Relaxed surfaces of Hf3ZrC4 (Pm-3m)

Miller indices refer to the conventional cell with roughly a = 4.7 Å. A slab's termination, or an adsorbate's site, needn't be the most stable one. Unless it was free, the lattice is the bulk crystal's, which may come from another functional.

A (100) slab (8 C, 6 Hf and 2 Zr atoms), relaxed in r2SCAN with the first 8 atoms held:
16
Lattice="4.6584 0 0 0 4.6584 0 0 0 21.9875" pbc="T T F"
Zr 0 0 6.302
C 2.329 0 6.269
C 0 2.329 6.269
Hf 2.329 2.329 6.357
C 0 0 8.579
Hf 2.329 0 8.579
Hf 0 2.329 8.579
C 2.329 2.329 8.579
Zr 0 0 10.882
C 2.329 0 10.912
C 0 2.329 10.912
Hf 2.329 2.329 10.89
Hf 2.329 0 13.143
Hf 0 2.329 13.143
C 0 0 13.245
C 2.329 2.329 13.208

A (100) slab with O added as an adsorbate (16 C, 12 Hf, 1 O and 4 Zr atoms), relaxed in r2SCAN with the first 16 atoms held:
33
Lattice="4.6584 4.6584 0 -4.6584 4.6584 0 0 0 21.9875" pbc="T T F"
Zr 0 0 6.302
C 0 2.329 6.269
C -2.329 4.658 6.269
Zr 0 4.658 6.302
C 2.329 4.658 6.269
C 0 6.988 6.269
Hf -2.329 2.329 6.357
Hf 2.329 2.329 6.357
C 0 0 8.579
C -2.329 2.329 8.579
Hf 0 2.329 8.579
C 2.329 2.329 8.579
Hf -2.329 4.658 8.579
C 0 4.658 8.579
Hf 2.329 4.658 8.579
Hf 0 6.988 8.579
Zr 0.016 0.016 10.893
Hf -2.33 2.329 10.887
C -0.007 2.332 10.908
Hf 2.322 2.322 10.896
Zr -0.013 4.646 10.86
C -2.327 4.651 10.908
C 2.329 4.663 10.919
C 0.005 6.987 10.919
C 2.386 2.386 13.144
Hf 2.269 4.647 13.121
Hf -0.011 6.927 13.121
C -2.319 2.34 13.212
Hf -0.008 2.335 13.186
Hf -2.324 4.65 13.186
C -0.016 4.642 13.253
C 4.619 4.619 13.301
O 0.612 0.612 14.387

A (100) slab with O added as an adsorbate (16 C, 12 Hf, 1 O and 4 Zr atoms), relaxed in r2SCAN with the first 16 atoms held:
33
Lattice="4.6584 4.6584 0 -4.6584 4.6584 0 0 0 21.9875" pbc="T T F"
C 0 0 6.233
C 0 4.658 6.233
C -2.329 2.329 6.272
Hf 0 2.329 6.336
C 2.329 2.329 6.272
Hf -2.329 4.658 6.336
Hf 2.329 4.658 6.336
Hf 0 6.988 6.336
Zr 0 0 8.579
Hf -2.329 2.329 8.579
C 0 2.329 8.579
Hf 2.329 2.329 8.579
C -2.329 4.658 8.579
Zr 0 4.658 8.579
C 2.329 4.658 8.579
C 0 6.988 8.579
Hf -0.006 2.335 10.884
C 2.329 2.335 10.916
Hf -2.329 4.641 10.916
C 0.007 4.661 10.919
Hf 2.329 4.675 10.87
C 4.651 4.661 10.919
Hf 0.006 6.993 10.884
C 2.329 6.981 10.9
Hf 2.329 2.404 13.089
C -2.329 4.702 13.123
C 0.023 2.313 13.2
Zr 0.018 4.661 13.195
C 2.329 4.688 13.196
Zr 4.64 4.661 13.195
C -0.023 6.971 13.2
Hf 2.329 6.978 13.155
O -2.329 4.119 14.387
